Relaxed structures: GaSb/AlSb on InAs0.625Sb0.375(001)

Each layer is strained to the substrate's lattice, and an alloy is one quasirandom cell.

Bulk AlSb, strained in its (001) plane (AlSb), relaxed in r2SCAN+rVV10:
{"group": "I-4m2", "cell": {"a": 4.421, "c": 6.084}, "sites": [["Al", "2a", 0, 0, 0], ["Sb", "2d", 0, 0.5, 0.75]]}

A superlattice of the two layers (6 Al, 6 Ga and 12 Sb atoms), relaxed in r2SCAN:
24
Lattice="4.4208 0 0 0 4.4208 0 0 0 36.1856" pbc="T T T"
Ga 0 0 0.733
Sb 2.21 0 2.23
Ga 2.21 2.21 3.726
Sb 0 2.21 5.223
Ga 0 0 6.719
Sb 2.21 0 8.215
Ga 2.21 2.21 9.71
Sb 0 2.21 11.206
Ga 0 0 12.702
Sb 2.21 0 14.197
Ga 2.21 2.21 15.693
Sb 0 2.21 17.196
Al 0 0 18.709
Sb 2.21 0 20.227
Al 2.21 2.21 21.746
Sb 0 2.21 23.264
Al 0 0 24.784
Sb 2.21 0 26.303
Al 2.21 2.21 27.823
Sb 0 2.21 29.342
Al 0 0 30.862
Sb 2.21 0 32.382
Al 2.21 2.21 33.901
Sb 0 2.21 35.415
